Relaxed surfaces of TiCu5 (P-62m)

Miller indices refer to the conventional cell with roughly a = 4.5 Å, c = 4.2 Å. A slab's termination, or an adsorbate's site, needn't be the most stable one. Unless it was free, the lattice is the bulk crystal's, which may come from another functional.

A (0001) slab (20 Cu and 4 Ti atoms), relaxed in r2SCAN with the first 12 atoms held:
24
Lattice="4.4477 0 0 -2.2239 3.8518 0 0 0 29.6875" pbc="T T F"
Ti 0 0 11.632
Cu 2.224 1.284 11.632
Cu 0 2.568 11.632
Cu 1.527 0 13.773
Cu -0.764 1.323 13.773
Cu 1.46 2.529 13.773
Ti 0 0 15.914
Cu 2.224 1.284 15.914
Cu 0 2.568 15.914
Cu 1.527 0 18.055
Cu -0.764 1.323 18.055
Cu 1.46 2.529 18.055
Ti 0 0 7.272
Cu 2.224 1.284 7.424
Cu 0 2.568 7.424
Cu 1.499 0 9.495
Cu -0.749 1.298 9.495
Cu 1.475 2.554 9.495
Ti 0 0 20.238
Cu 2.224 1.284 20.172
Cu 0 2.568 20.172
Cu 1.49 0 22.291
Cu -0.745 1.291 22.291
Cu 1.479 2.561 22.291

A (11-20) slab (25 Cu and 5 Ti atoms), relaxed in r2SCAN with the first 12 atoms held:
30
Lattice="4.2822 0 0 0 7.7036 0 0 0 24.3591" pbc="T T F"
Cu 0 1.284 10.338
Ti 0 3.852 10.338
Cu 0 6.42 10.338
Cu 2.141 1.323 11.798
Cu 2.141 6.381 11.798
Cu 2.141 3.852 11.865
Ti 0 0 12.561
Cu 0 2.568 12.561
Cu 0 5.136 12.561
Cu 2.141 2.529 14.022
Cu 2.141 5.175 14.022
Cu 2.141 0 14.089
Cu 2.141 1.323 7.538
Cu 2.141 6.381 7.538
Cu 2.141 3.852 7.579
Cu 0 2.595 8.038
Cu 0 5.109 8.038
Ti 0 0 8.086
Cu 2.141 2.542 9.638
Cu 2.141 5.162 9.638
Cu 2.141 0 9.718
Cu 0 1.264 14.781
Ti 0 3.852 14.778
Cu 0 6.44 14.781
Cu 2.141 1.332 16.3
Cu 2.141 3.852 16.336
Cu 2.141 6.372 16.3
Cu 0 2.6 16.92
Cu 0 5.103 16.92
Ti 0 0 16.953

A (10-10) slab (40 Cu and 8 Ti atoms), relaxed in r2SCAN with the first 20 atoms held:
48
Lattice="4.2822 0 0 0 8.8954 0 0 0 30.146" pbc="T T F"
Cu 2.141 0.764 12.447
Cu 2.141 5.211 12.447
Cu 0 2.224 12.486
Cu 0 6.672 12.486
Ti 0 0 13.77
Cu 2.141 2.92 13.77
Ti 0 4.448 13.77
Cu 2.141 7.368 13.77
Cu 2.141 0.764 15.092
Cu 0 2.224 15.054
Cu 2.141 5.211 15.092
Cu 0 6.672 15.054
Cu 0 0 16.338
Cu 2.141 2.988 16.299
Cu 0 4.448 16.338
Cu 2.141 7.435 16.299
Cu 2.141 0.697 17.622
Ti 0 2.224 17.622
Cu 2.141 5.144 17.622
Ti 0 6.672 17.622
Cu 0 6.663 7.425
Cu 2.141 5.333 7.68
Cu 0 4.423 8.55
Cu 2.141 7.554 8.584
Cu 0 8.869 8.635
Cu 2.141 3.073 8.722
Cu 2.141 0.766 9.826
Ti 0 2.235 9.921
Ti 0 6.653 9.883
Cu 2.141 5.175 10.043
Cu 0 0.013 11.181
Cu 0 4.437 11.199
Cu 2.141 7.469 11.235
Cu 2.141 2.979 11.283
Cu 2.141 3.004 18.941
Cu 0 4.445 18.939
Cu 2.141 7.409 18.921
Cu 0 8.891 18.921
Cu 2.141 0.786 20.066
Cu 0 2.237 20.211
Cu 2.141 5.226 20.164
Cu 0 6.663 20.218
Cu 2.141 7.361 21.438
Cu 2.141 3.05 21.497
Ti 0 4.547 21.488
Ti 0 8.793 21.461
Cu 2.141 0.864 22.508
Cu 0 2.182 22.658

A (11-21) slab (30 Cu and 6 Ti atoms), relaxed in r2SCAN with the first 12 atoms held:
36
Lattice="6.174 0 0 1.3679 6.0206 0 0 0 24.9365" pbc="T T F"
Cu 2.97 0.728 11.297
Cu 1.368 2.735 11.297
Ti 5.94 4.742 11.297
Cu 5.507 1.16 11.606
Cu 2.351 5.113 11.606
Cu 3.905 3.117 11.666
Ti 1.368 1.092 13.271
Cu 5.94 3.099 13.271
Cu 4.338 5.106 13.271
Cu 3.953 1.463 13.58
Cu 2.303 3.531 13.58
Cu 6.875 5.488 13.639
Ti 0.013 0.01 7.351
Cu 4.632 2.095 7.417
Cu 3.069 4.053 7.417
Cu 2.623 0.4 7.67
Cu 0.971 2.469 7.67
Cu 5.496 4.388 7.803
Cu 4.583 0.361 9.292
Ti 2.941 2.347 9.325
Cu 1.368 4.389 9.292
Cu 0.913 0.729 9.675
Cu 5.555 2.744 9.685
Cu 3.906 4.809 9.685
Cu 5.938 1.433 15.246
Cu 2.713 5.473 15.246
Ti 4.35 3.472 15.261
Cu 6.943 3.871 15.545
Cu 5.313 5.913 15.545
Cu 2.313 1.846 15.593
Cu 4.293 1.819 17.228
Cu 2.725 3.783 17.228
Ti 7.298 5.826 17.265
Cu 2.353 0.153 17.405
Cu 0.671 2.26 17.405
Cu 5.227 4.172 17.487
